Relaxed crystal structures

Ti2CrC3 (P-3m1), relaxed in r2SCAN:
{"group": "P-3m1", "cell": {"a": 3.02, "c": 7.314}, "sites": [["Cr", "1a", 0, 0, 0], ["C", "2d", "1/3", "2/3", 0.1567], ["Ti", "2d", "2/3", "1/3", 0.3268], ["C", "1b", 0, 0, 0.5]]}

TiMnBe (Imma), relaxed in r2SCAN:
{"group": "Imma", "cell": {"a": 4.779, "b": 4.772, "c": 6.614}, "sites": [["Ti", "4e", 0, 0.25, 0.1214], ["Mn", "4b", 0, 0, 0.5], ["Be", "4d", 0.25, 0.25, 0.75]]}

Ti2CrC3 (Immm), relaxed in r2SCAN:
{"group": "Immm", "cell": {"a": 3.016, "b": 9.009, "c": 4.268}, "sites": [["Cr", "2a", 0, 0, 0], ["Ti", "4g", 0, 0.3328, 0], ["C", "2c", 0.5, 0.5, 0], ["C", "4h", 0, 0.3355, 0.5]]}

Ti2Mn2CuAl (C2/m), relaxed in r2SCAN:
{"group": "C2/m", "cell": {"a": 8.45, "b": 5.153, "c": 4.904, "beta": 123.47}, "sites": [["Ti", "4i", 0.3785, 0, 0.6307], ["Mn", "4e", 0.25, 0.25, 0], ["Cu", "2a", 0, 0, 0], ["Al", "2c", 0, 0, 0.5]]}

Ti2Mn2BeZn (C2/m), relaxed in r2SCAN:
{"group": "C2/m", "cell": {"a": 8.24, "b": 5.124, "c": 4.805, "beta": 123.5}, "sites": [["Ti", "4i", 0.3785, 0, 0.6281], ["Mn", "4e", 0.25, 0.25, 0], ["Be", "2a", 0, 0, 0], ["Zn", "2c", 0, 0, 0.5]]}

LiTi2Mn2Al (C2/m), relaxed in r2SCAN:
{"group": "C2/m", "cell": {"a": 8.491, "b": 5.254, "c": 4.977, "beta": 123.22}, "sites": [["Ti", "4i", 0.3814, 0, 0.6238], ["Mn", "4e", 0.25, 0.25, 0], ["Li", "2a", 0, 0, 0], ["Al", "2c", 0, 0, 0.5]]}

Ti2Mn2AuAl (C2/m), relaxed in r2SCAN:
{"group": "C2/m", "cell": {"a": 8.85, "b": 5.219, "c": 5.082, "beta": 125.22}, "sites": [["Ti", "4i", 0.3784, 0, 0.6313], ["Mn", "4e", 0.25, 0.25, 0], ["Au", "2a", 0, 0, 0], ["Al", "2c", 0, 0, 0.5]]}

TiCrAl (Imma), relaxed in r2SCAN:
{"group": "Imma", "cell": {"a": 5.231, "b": 4.996, "c": 7.243}, "sites": [["Ti", "4e", 0, 0.25, 0.1231], ["Cr", "4b", 0, 0, 0.5], ["Al", "4d", 0.25, 0.25, 0.75]]}

TiCrAl (Imma), relaxed in PBE:
{"group": "Imma", "cell": {"a": 5.113, "b": 4.853, "c": 7.12}, "sites": [["Ti", "4e", 0, 0.25, 0.1336], ["Cr", "4b", 0, 0, 0.5], ["Al", "4d", 0.25, 0.25, 0.75]]}
